Relaxed structures from a DFT study of one Mn atom on free-standing pristine monolayer 1H-MoTe2

They can include metastable forms and reference structures, such as a clean host or a free molecule. Learned potentials proposed many of the starting structures, and made any amorphous part.

A slab (MnMo21Te42, net moment 3 μB), relaxed in r2SCAN+rVV10:
64
Lattice="15.928 3.0653 0 -10.6187 12.2614 0 0 0 18" pbc="T T F"
Te 1.756 1.012 6.206
Te -3.537 4.093 6.171
Te -0.009 4.074 6.194
Te 3.537 4.077 6.167
Te 7.072 4.072 6.171
Te 10.607 4.061 6.169
Te 14.151 4.077 6.191
Te -5.319 7.148 6.178
Te 1.759 7.133 6.186
Te 5.305 7.139 6.173
Te 8.848 7.137 6.162
Te -1.776 7.154 6.172
Te -7.087 10.21 6.178
Te -3.549 10.213 6.182
Te -0.001 10.213 6.187
Te 3.533 10.198 6.173
Te 7.071 10.204 6.177
Te -5.317 13.275 6.181
Te -1.776 13.266 6.168
Te 1.769 13.273 6.193
Te 5.301 13.276 6.208
Mo 12.353 5.115 7.944
Mo -0.014 2.04 8.001
Mo 7.083 2.026 7.97
Mo 3.548 2.055 7.974
Mo -1.766 5.127 7.979
Mo 1.779 5.084 7.98
Mo 5.301 5.095 7.968
Mo 8.843 5.097 7.961
Mo -3.544 8.168 7.974
Mo -0.015 8.166 7.976
Mo 3.535 8.159 7.972
Mo 7.083 8.154 7.965
Mo 10.609 8.164 7.963
Mo -8.831 11.216 7.997
Mo -5.324 11.229 7.98
Mo -1.78 11.238 7.976
Mo 1.781 11.223 7.983
Mo 5.296 11.201 7.974
Mo 8.837 11.236 7.976
Mo -0.019 14.273 7.978
Mo 3.524 14.295 8.002
Te 1.774 1.021 9.77
Te -0.008 4.097 9.78
Te 3.551 4.087 9.782
Te 7.079 4.077 9.76
Te 10.607 4.076 9.756
Te 14.15 4.078 9.822
Te -5.316 7.137 9.762
Te 1.763 7.138 9.765
Te 5.312 7.137 9.762
Te 8.849 7.134 9.762
Te 12.379 7.149 9.757
Te -1.78 7.157 9.781
Te -7.068 10.195 9.792
Te -3.545 10.209 9.77
Te -0.006 10.209 9.769
Te 3.533 10.184 9.782
Te 7.077 10.187 9.767
Te -5.304 13.278 9.769
Te -1.782 13.27 9.78
Te 1.747 13.264 9.782
Te 5.302 13.255 9.769
Mn -10.592 12.23 11.838

A slab (MnMo21Te42, net moment 3 μB), relaxed in r2SCAN+rVV10:
64
Lattice="15.928 3.0653 0 -10.6187 12.2614 0 0 0 18" pbc="T T F"
Te 5.308 1.026 6.238
Te -3.535 4.083 6.234
Te 0.004 4.131 6.212
Te 3.536 4.1 6.245
Te 7.076 4.087 6.231
Te 10.624 4.081 6.232
Te 8.855 7.146 6.24
Te -5.316 7.153 6.238
Te -1.782 7.152 6.246
Te 1.768 7.164 6.236
Te 5.308 7.159 6.234
Te -7.07 10.213 6.235
Te -3.547 10.222 6.24
Te -0.012 10.209 6.237
Te 3.527 10.22 6.243
Te 7.077 10.216 6.239
Te -1.771 13.284 6.245
Te 1.736 13.255 6.211
Te 1.775 1.021 6.272
Te 14.195 4.064 6.315
Te 5.316 13.279 6.272
Mo 7.075 2.048 8.032
Mo 3.567 2.064 8.038
Mo -1.769 5.103 8.041
Mo 1.758 5.133 8.04
Mo 5.314 5.12 8.031
Mo 8.85 5.093 8.03
Mo 12.35 5.128 8.036
Mo -7.08 8.178 8.04
Mo -3.553 8.18 8.035
Mo -0.006 8.173 8.036
Mo 3.535 8.179 8.034
Mo 7.082 8.171 8.03
Mo 10.629 8.176 8.032
Mo -5.315 11.24 8.041
Mo -1.773 11.234 8.035
Mo 1.744 11.236 8.041
Mo 5.305 11.205 8.038
Mo 0.009 14.303 8.039
Mo 0.055 2.175 8.052
Mo -8.793 11.209 8.059
Mo 3.454 14.188 8.052
Te 1.797 1.037 9.823
Te 5.324 1.029 9.836
Te -3.545 4.094 9.839
Te 3.547 4.114 9.827
Te 7.077 4.09 9.828
Te 10.607 4.085 9.837
Te 14.172 4.077 9.768
Te -5.312 7.148 9.832
Te 8.853 7.144 9.819
Te -1.783 7.157 9.827
Te 1.769 7.168 9.836
Te 5.312 7.158 9.827
Te -3.541 10.22 9.833
Te -0.016 10.207 9.837
Te 3.522 10.206 9.833
Te 7.084 10.199 9.832
Te -1.775 13.284 9.824
Te 5.313 13.251 9.824
Te 0.004 4.151 9.88
Te -7.05 10.2 9.861
Te 1.717 13.247 9.881
Mn 15.89 3.086 11.789

A slab (MnMo21Te42, net moment 3 μB), relaxed in r2SCAN+rVV10:
64
Lattice="15.928 3.0653 0 -10.6187 12.2614 0 0 0 18" pbc="T T F"
Te 1.787 1.012 6.346
Te -3.521 4.076 6.275
Te 0.025 4.06 6.342
Te 3.572 4.076 6.274
Te 7.103 4.073 6.277
Te 10.648 4.078 6.285
Te 14.193 4.078 6.345
Te -5.283 7.135 6.275
Te -1.752 7.13 6.287
Te 1.798 7.129 6.288
Te 5.336 7.135 6.275
Te 8.877 7.139 6.277
Te -7.06 10.202 6.285
Te -3.519 10.209 6.277
Te 0.022 10.194 6.276
Te 3.566 10.203 6.276
Te 7.102 10.203 6.276
Te -5.284 13.278 6.283
Te -1.735 13.269 6.277
Te 1.805 13.264 6.286
Te 5.335 13.26 6.272
Mo 7.116 2.027 8.072
Mo 3.606 2.071 8.092
Mo -1.799 5.101 8.094
Mo 1.851 5.098 8.093
Mo 5.331 5.093 8.077
Mo 8.868 5.094 8.071
Mo 12.376 5.138 8.093
Mo -7.049 8.151 8.07
Mo -3.52 8.168 8.072
Mo 0.02 8.155 8.079
Mo 3.571 8.165 8.07
Mo 7.104 8.158 8.068
Mo 10.648 8.158 8.078
Mo -8.843 11.168 8.091
Mo -5.287 11.233 8.077
Mo -1.744 11.224 8.07
Mo 1.789 11.214 8.072
Mo 5.334 11.229 8.076
Mo 3.586 14.236 8.092
Mo 0.033 14.289 8.078
Mo 0.026 2.031 8.153
Te 1.863 0.967 9.876
Te 14.118 4.035 9.879
Te 0.026 4.148 9.885
Te 3.599 4.09 9.906
Te 7.108 4.072 9.867
Te 10.618 4.072 9.874
Te -5.286 7.14 9.869
Te 5.341 7.143 9.865
Te 8.867 7.139 9.864
Te -1.762 7.159 9.874
Te 1.809 7.158 9.871
Te 12.381 7.156 9.907
Te -7.04 10.179 9.872
Te -3.515 10.21 9.867
Te 0.019 10.199 9.869
Te 3.564 10.199 9.867
Te 7.107 10.195 9.863
Te 1.786 13.242 9.874
Te 5.335 13.23 9.907
Te -5.255 13.271 9.876
Te -1.737 13.265 9.868
Mn 0.029 2.023 11.728

A slab (MnMo21Te42, net moment 1 μB), relaxed in r2SCAN+rVV10:
64
Lattice="15.928 3.0653 0 -10.6187 12.2614 0 0 0 18" pbc="T T F"
Te -0.001 4.237 7.096
Te -6.952 10.142 7.096
Te 1.638 13.21 7.096
Te -3.527 4.092 7.196
Te 3.531 4.114 7.204
Te 7.057 4.085 7.207
Te 10.598 4.068 7.204
Te -5.291 7.127 7.202
Te 8.86 7.136 7.207
Te -1.782 7.173 7.2
Te 1.78 7.183 7.202
Te 5.316 7.172 7.207
Te -3.519 10.217 7.199
Te -0.014 10.199 7.2
Te 3.526 10.228 7.197
Te 7.103 10.211 7.203
Te -5.314 13.269 7.197
Te -1.804 13.279 7.202
Te 1.786 1.041 7.262
Te 14.131 4.094 7.263
Te 5.315 13.259 7.262
Mn -0.002 0 8.999
Mo 7.053 2.031 9
Mo 3.589 2.079 8.999
Mo -0.007 2.401 9
Mo -1.751 5.136 9
Mo 1.743 5.146 9
Mo 5.295 5.131 9
Mo 8.834 5.087 9
Mo 12.33 5.137 9
Mo -7.038 8.178 9
Mo -3.542 8.181 9
Mo -0.006 8.171 9
Mo 3.538 8.202 9
Mo 7.103 8.175 9
Mo 10.641 8.16 9
Mo -8.539 11.068 9
Mo -5.298 11.207 9
Mo -1.767 11.237 9
Mo 1.733 11.245 9
Mo 5.313 11.178 9
Mo 3.232 14.121 9
Mo -0.02 14.266 9
Te 1.786 1.041 10.738
Te 14.131 4.093 10.737
Te 5.315 13.259 10.737
Te -3.527 4.093 10.803
Te 3.531 4.114 10.795
Te 7.057 4.085 10.793
Te 10.597 4.069 10.796
Te -5.291 7.127 10.797
Te 8.86 7.136 10.792
Te -1.782 7.173 10.8
Te 1.78 7.183 10.798
Te 5.316 7.172 10.792
Te -3.519 10.217 10.8
Te -0.015 10.199 10.8
Te 3.526 10.228 10.802
Te 7.103 10.211 10.796
Te -5.314 13.269 10.802
Te -1.804 13.279 10.797
Te -0.001 4.237 10.903
Te -6.952 10.142 10.903
Te 1.638 13.209 10.904
